Relaxed structures from a DFT study of Al(hfac)(CH3) adsorbed on Rh(111)

They can include metastable forms and reference structures, such as a clean host or a free molecule. Learned potentials proposed many of the starting structures, and made any amorphous part.

A slab (AlC6F6H4O2Rh100), relaxed in rev-vdW-DF2 with the first 50 atoms held:
119
Lattice="13.4753 0 0 -6.7377 11.67 0 0 0 25" pbc="T T F"
Rh 0 1.556 6
Rh 2.695 1.556 6
Rh 5.39 1.556 6
Rh 8.085 1.556 6
Rh 10.78 1.556 6
Rh -1.347 3.89 6
Rh 1.348 3.89 6
Rh 4.043 3.89 6
Rh 6.738 3.89 6
Rh 9.433 3.89 6
Rh -2.695 6.224 6
Rh 0 6.224 6
Rh 2.695 6.224 6
Rh 5.39 6.224 6
Rh 8.085 6.224 6
Rh -4.043 8.558 6
Rh -1.347 8.558 6
Rh 1.348 8.558 6
Rh 4.043 8.558 6
Rh 6.738 8.558 6
Rh -5.39 10.892 6
Rh -2.695 10.892 6
Rh 0 10.892 6
Rh 2.695 10.892 6
Rh 5.39 10.892 6
Rh 1.348 0.778 8.2
Rh 4.043 0.778 8.2
Rh 6.738 0.778 8.2
Rh 9.433 0.778 8.2
Rh 12.128 0.778 8.2
Rh 0 3.112 8.2
Rh 2.695 3.112 8.2
Rh 5.39 3.112 8.2
Rh 8.085 3.112 8.2
Rh 10.78 3.112 8.2
Rh -1.347 5.446 8.2
Rh 1.348 5.446 8.2
Rh 4.043 5.446 8.2
Rh 6.738 5.446 8.2
Rh 9.433 5.446 8.2
Rh -2.695 7.78 8.2
Rh 0 7.78 8.2
Rh 2.695 7.78 8.2
Rh 5.39 7.78 8.2
Rh 8.085 7.78 8.2
Rh -4.043 10.114 8.2
Rh -1.347 10.114 8.2
Rh 1.348 10.114 8.2
Rh 4.043 10.114 8.2
Rh 6.738 10.114 8.2
Rh 5.396 4.671 10.339
Rh 0.001 0.001 10.353
Rh 2.696 0.014 10.377
Rh 5.385 0.016 10.375
Rh 8.077 0.003 10.361
Rh 10.776 0 10.356
Rh -1.344 2.335 10.356
Rh 1.359 2.325 10.379
Rh 4.033 2.325 10.37
Rh 6.72 2.328 10.377
Rh 9.424 2.335 10.357
Rh -2.687 4.668 10.355
Rh 0.031 4.654 10.396
Rh 2.706 4.659 10.399
Rh 8.086 4.667 10.353
Rh -4.035 7.006 10.354
Rh -1.337 7 10.363
Rh 1.348 6.999 10.357
Rh 4.041 6.998 10.358
Rh 6.74 7.003 10.352
Rh -5.387 9.34 10.357
Rh -2.691 9.349 10.363
Rh -0.003 9.342 10.365
Rh 2.691 9.334 10.36
Rh 5.388 9.334 10.357
Rh -0.054 1.534 12.511
Rh 8.083 1.551 12.529
Rh 10.761 1.554 12.523
Rh -1.36 3.894 12.526
Rh 4.123 3.926 12.502
Rh 6.786 3.92 12.511
Rh 9.445 3.894 12.523
Rh -2.691 6.227 12.527
Rh 0 6.233 12.535
Rh 8.104 6.236 12.523
Rh 5.415 6.258 12.517
Rh -4.038 8.552 12.527
Rh -1.345 8.558 12.532
Rh 1.348 8.559 12.533
Rh 4.038 8.556 12.531
Rh 6.74 8.557 12.526
Rh -5.408 10.859 12.524
Rh -2.694 10.868 12.524
Rh -0.001 10.903 12.534
Rh 2.691 10.892 12.526
Rh 5.373 10.877 12.521
Rh 1.322 3.875 12.608
Rh 2.697 6.243 12.589
Rh 2.636 1.495 12.725
Rh 5.378 1.607 12.691
C 4.745 2.289 14.619
O 4.551 3.678 14.591
C 3.504 1.501 14.702
C 2.165 2.039 14.739
Al 3.041 4.763 14.73
O 1.837 3.373 14.782
H 3.621 0.492 15.109
F -0.127 1.533 15.264
F 6.935 2.618 15.538
F -5.406 11.583 15.496
C 1.163 1.255 15.587
C 5.766 1.965 15.712
F 6.026 0.638 15.781
H 3.877 6.64 16.248
C 3.027 5.943 16.281
H 2.101 6.533 16.326
F 1.319 1.591 16.89
F 5.281 2.341 16.93
H 3.105 5.337 17.198

A slab (AlC6F6H4O2Rh100), relaxed in rev-vdW-DF2 with the first 50 atoms held:
119
Lattice="13.4753 0 0 -6.7377 11.67 0 0 0 25" pbc="T T F"
Rh 0 1.556 6
Rh 2.695 1.556 6
Rh 5.39 1.556 6
Rh 8.085 1.556 6
Rh 10.78 1.556 6
Rh -1.347 3.89 6
Rh 1.348 3.89 6
Rh 4.043 3.89 6
Rh 6.738 3.89 6
Rh 9.433 3.89 6
Rh -2.695 6.224 6
Rh 0 6.224 6
Rh 2.695 6.224 6
Rh 5.39 6.224 6
Rh 8.085 6.224 6
Rh -4.043 8.558 6
Rh -1.347 8.558 6
Rh 1.348 8.558 6
Rh 4.043 8.558 6
Rh 6.738 8.558 6
Rh -5.39 10.892 6
Rh -2.695 10.892 6
Rh 0 10.892 6
Rh 2.695 10.892 6
Rh 5.39 10.892 6
Rh 1.348 0.778 8.2
Rh 4.043 0.778 8.2
Rh 6.738 0.778 8.2
Rh 9.433 0.778 8.2
Rh 12.128 0.778 8.2
Rh 0 3.112 8.2
Rh 2.695 3.112 8.2
Rh 5.39 3.112 8.2
Rh 8.085 3.112 8.2
Rh 10.78 3.112 8.2
Rh -1.347 5.446 8.2
Rh 1.348 5.446 8.2
Rh 4.043 5.446 8.2
Rh 6.738 5.446 8.2
Rh 9.433 5.446 8.2
Rh -2.695 7.78 8.2
Rh 0 7.78 8.2
Rh 2.695 7.78 8.2
Rh 5.39 7.78 8.2
Rh 8.085 7.78 8.2
Rh -4.043 10.114 8.2
Rh -1.347 10.114 8.2
Rh 1.348 10.114 8.2
Rh 4.043 10.114 8.2
Rh 6.738 10.114 8.2
Rh 5.396 0.003 10.339
Rh 10.789 0 10.355
Rh -1.337 2.332 10.363
Rh 1.348 2.331 10.357
Rh 4.041 2.33 10.358
Rh 6.739 2.335 10.352
Rh 9.44 2.338 10.354
Rh -2.691 4.681 10.362
Rh -0.003 4.674 10.365
Rh 2.691 4.666 10.36
Rh 5.388 4.666 10.357
Rh 8.088 4.672 10.356
Rh -4.041 7.016 10.377
Rh -1.353 7.018 10.375
Rh 1.34 7.005 10.361
Rh 4.039 7.002 10.356
Rh 6.738 7.003 10.353
Rh -5.378 9.327 10.379
Rh -2.705 9.327 10.37
Rh -0.017 9.33 10.377
Rh 2.687 9.337 10.357
Rh 5.394 9.337 10.356
Rh -6.706 11.656 10.396
Rh -4.032 11.661 10.399
Rh 1.348 11.669 10.353
Rh 0 1.565 12.535
Rh 5.415 1.589 12.518
Rh 8.104 1.568 12.523
Rh 10.785 1.559 12.526
Rh -1.345 3.89 12.532
Rh 1.348 3.891 12.533
Rh 4.038 3.887 12.532
Rh 6.74 3.889 12.526
Rh 9.437 3.883 12.527
Rh -2.694 6.2 12.524
Rh -0.001 6.235 12.534
Rh 2.691 6.224 12.526
Rh 5.373 6.208 12.521
Rh 8.067 6.191 12.524
Rh 6.683 8.536 12.511
Rh 1.345 8.553 12.529
Rh 4.024 8.556 12.523
Rh -2.615 10.928 12.502
Rh 0.048 10.922 12.511
Rh 2.707 10.896 12.523
Rh 5.378 10.896 12.526
Rh 2.697 1.575 12.589
Rh -5.416 10.877 12.608
Rh -4.102 8.497 12.725
Rh -1.359 8.609 12.691
C -1.991 9.291 14.618
O -2.185 10.679 14.59
Al 3.043 0.096 14.731
C -3.232 8.503 14.702
C -4.572 9.041 14.739
O -4.898 10.375 14.784
H -3.114 7.495 15.111
F 6.612 8.533 15.264
F 8.073 6.915 15.496
F 0.198 9.619 15.542
C 7.903 8.256 15.587
C -0.971 8.966 15.712
F -0.713 7.639 15.78
H 3.849 2.001 16.233
C 3.028 1.271 16.285
H 2.081 1.825 16.355
F 8.059 8.592 16.89
F -1.46 9.341 16.93
H 3.152 0.664 17.197

A slab (AlC6F6H4O2Rh100), relaxed in rev-vdW-DF2 with the first 50 atoms held:
119
Lattice="13.4753 0 0 -6.7377 11.67 0 0 0 25" pbc="T T F"
Rh 0 1.556 6
Rh 2.695 1.556 6
Rh 5.39 1.556 6
Rh 8.085 1.556 6
Rh 10.78 1.556 6
Rh -1.347 3.89 6
Rh 1.348 3.89 6
Rh 4.043 3.89 6
Rh 6.738 3.89 6
Rh 9.433 3.89 6
Rh -2.695 6.224 6
Rh 0 6.224 6
Rh 2.695 6.224 6
Rh 5.39 6.224 6
Rh 8.085 6.224 6
Rh -4.043 8.558 6
Rh -1.347 8.558 6
Rh 1.348 8.558 6
Rh 4.043 8.558 6
Rh 6.738 8.558 6
Rh -5.39 10.892 6
Rh -2.695 10.892 6
Rh 0 10.892 6
Rh 2.695 10.892 6
Rh 5.39 10.892 6
Rh 1.348 0.778 8.2
Rh 4.043 0.778 8.2
Rh 6.738 0.778 8.2
Rh 9.433 0.778 8.2
Rh 12.128 0.778 8.2
Rh 0 3.112 8.2
Rh 2.695 3.112 8.2
Rh 5.39 3.112 8.2
Rh 8.085 3.112 8.2
Rh 10.78 3.112 8.2
Rh -1.347 5.446 8.2
Rh 1.348 5.446 8.2
Rh 4.043 5.446 8.2
Rh 6.738 5.446 8.2
Rh 9.433 5.446 8.2
Rh -2.695 7.78 8.2
Rh 0 7.78 8.2
Rh 2.695 7.78 8.2
Rh 5.39 7.78 8.2
Rh 8.085 7.78 8.2
Rh -4.043 10.114 8.2
Rh -1.347 10.114 8.2
Rh 1.348 10.114 8.2
Rh 4.043 10.114 8.2
Rh 6.738 10.114 8.2
Rh -4.042 11.664 10.339
Rh 0.003 0.003 10.358
Rh 5.386 0.018 10.377
Rh 8.079 0.006 10.361
Rh 10.78 0.004 10.36
Rh -1.345 2.335 10.357
Rh 1.361 2.329 10.399
Rh 4.045 2.347 10.37
Rh 6.721 2.331 10.375
Rh 9.426 2.333 10.365
Rh 0.028 4.648 10.396
Rh -2.688 4.66 10.363
Rh 2.709 4.662 10.379
Rh 5.379 4.66 10.377
Rh 8.076 4.658 10.363
Rh -1.344 6.995 10.355
Rh 1.349 6.999 10.356
Rh 4.042 7.001 10.353
Rh 6.736 6.997 10.357
Rh 9.433 6.994 10.354
Rh -5.39 9.334 10.352
Rh -2.693 9.336 10.353
Rh -0.005 9.343 10.357
Rh 2.693 9.339 10.356
Rh 5.391 9.339 10.357
Rh 2.704 1.468 12.502
Rh 8.075 1.552 12.534
Rh 10.78 1.555 12.533
Rh -1.355 3.886 12.535
Rh 6.759 3.901 12.524
Rh 9.434 3.888 12.532
Rh -2.695 6.219 12.526
Rh -0.01 6.233 12.526
Rh 8.093 6.223 12.527
Rh 2.687 6.282 12.51
Rh 5.41 6.256 12.524
Rh -4.044 8.536 12.523
Rh -1.345 8.545 12.523
Rh 1.34 8.575 12.523
Rh 4.048 8.58 12.521
Rh 6.74 8.556 12.526
Rh -2.697 10.835 12.51
Rh -5.407 10.854 12.517
Rh 0.003 10.896 12.529
Rh 2.693 10.896 12.526
Rh 5.39 10.897 12.531
Rh -0.015 1.545 12.588
Rh 1.348 3.92 12.608
Rh 5.339 1.54 12.691
Rh 4.066 3.972 12.725
O 3.132 1.223 14.59
C 4.431 1.749 14.619
Al 1.438 1.99 14.728
C 4.495 3.217 14.702
C 3.36 4.109 14.739
O 2.04 3.727 14.781
H 5.428 3.619 15.109
F 2.654 6.347 15.264
F 4.786 5.893 15.495
F -1.496 11.357 15.539
C 3.539 5.369 15.587
C 5.221 1.026 15.713
F 6.5 1.466 15.785
H 0.184 0.343 16.229
C 0.404 1.419 16.279
H -0.55 1.962 16.34
F 4.651 1.258 16.93
F 3.327 5.066 16.89
H 0.984 1.619 17.194

A slab (AlC6F6H4O2Rh100), relaxed in rev-vdW-DF2 with the first 50 atoms held:
119
Lattice="13.4753 0 0 -6.7377 11.67 0 0 0 25" pbc="T T F"
Rh 0 1.556 6
Rh 2.695 1.556 6
Rh 5.39 1.556 6
Rh 8.085 1.556 6
Rh 10.78 1.556 6
Rh -1.347 3.89 6
Rh 1.348 3.89 6
Rh 4.043 3.89 6
Rh 6.738 3.89 6
Rh 9.433 3.89 6
Rh -2.695 6.224 6
Rh 0 6.224 6
Rh 2.695 6.224 6
Rh 5.39 6.224 6
Rh 8.085 6.224 6
Rh -4.043 8.558 6
Rh -1.347 8.558 6
Rh 1.348 8.558 6
Rh 4.043 8.558 6
Rh 6.738 8.558 6
Rh -5.39 10.892 6
Rh -2.695 10.892 6
Rh 0 10.892 6
Rh 2.695 10.892 6
Rh 5.39 10.892 6
Rh 1.348 0.778 8.2
Rh 4.043 0.778 8.2
Rh 6.738 0.778 8.2
Rh 9.433 0.778 8.2
Rh 12.128 0.778 8.2
Rh 0 3.112 8.2
Rh 2.695 3.112 8.2
Rh 5.39 3.112 8.2
Rh 8.085 3.112 8.2
Rh 10.78 3.112 8.2
Rh -1.347 5.446 8.2
Rh 1.348 5.446 8.2
Rh 4.043 5.446 8.2
Rh 6.738 5.446 8.2
Rh 9.433 5.446 8.2
Rh -2.695 7.78 8.2
Rh 0 7.78 8.2
Rh 2.695 7.78 8.2
Rh 5.39 7.78 8.2
Rh 8.085 7.78 8.2
Rh -4.043 10.114 8.2
Rh -1.347 10.114 8.2
Rh 1.348 10.114 8.2
Rh 4.043 10.114 8.2
Rh 6.738 10.114 8.2
Rh 2.7 -0.001 10.349
Rh 2.687 4.678 10.339
Rh -1.343 11.668 10.348
Rh 8.083 0.003 10.361
Rh 1.35 2.336 10.357
Rh 4.048 2.338 10.373
Rh 9.427 2.334 10.361
Rh 12.125 2.333 10.357
Rh 6.732 2.354 10.399
Rh 0.002 4.67 10.354
Rh 5.375 4.677 10.386
Rh 8.073 4.666 10.369
Rh 10.776 4.668 10.355
Rh -1.334 7.005 10.36
Rh 1.37 6.992 10.384
Rh 4.044 6.991 10.389
Rh 6.725 6.993 10.38
Rh 9.431 7.002 10.352
Rh -2.687 9.337 10.355
Rh 0.009 9.333 10.366
Rh 2.698 9.328 10.364
Rh 5.389 9.327 10.358
Rh 8.084 9.332 10.355
Rh 4.041 11.668 10.357
Rh 6.737 11.668 10.355
Rh -0.007 1.544 12.524
Rh 2.68 1.517 12.524
Rh 8.092 1.547 12.539
Rh 10.782 1.552 12.526
Rh 3.966 3.847 12.503
Rh -1.359 3.887 12.522
Rh 1.3 3.873 12.512
Rh 9.447 3.885 12.523
Rh -2.675 6.228 12.523
Rh 0.008 6.222 12.527
Rh 8.138 6.242 12.506
Rh -4.021 8.57 12.518
Rh -1.338 8.557 12.529
Rh 1.361 8.551 12.535
Rh 4.045 8.589 12.531
Rh 6.758 8.59 12.525
Rh -5.385 10.891 12.524
Rh -2.688 10.892 12.527
Rh 0.004 10.892 12.533
Rh 2.696 10.894 12.529
Rh 5.393 10.897 12.527
Rh 5.392 1.544 12.584
Rh 6.754 3.903 12.602
Rh 2.719 6.179 12.69
Rh 5.457 6.286 12.732
O 3.551 4.109 14.599
C 3.359 5.497 14.622
Al 5.059 3.028 14.74
C 5.937 5.743 14.746
C 4.599 6.284 14.713
O 6.267 4.41 14.793
H 4.481 7.294 15.115
F 8.23 6.25 15.263
F 1.16 5.173 15.527
F 6.773 7.871 15.497
C 6.942 6.53 15.589
C 2.329 5.825 15.707
F 2.07 7.152 15.772
H 4.226 1.132 16.237
H 6.001 1.252 16.325
C 5.07 1.835 16.281
F 2.805 5.451 16.929
F 6.788 6.196 16.894
H 4.984 2.433 17.203
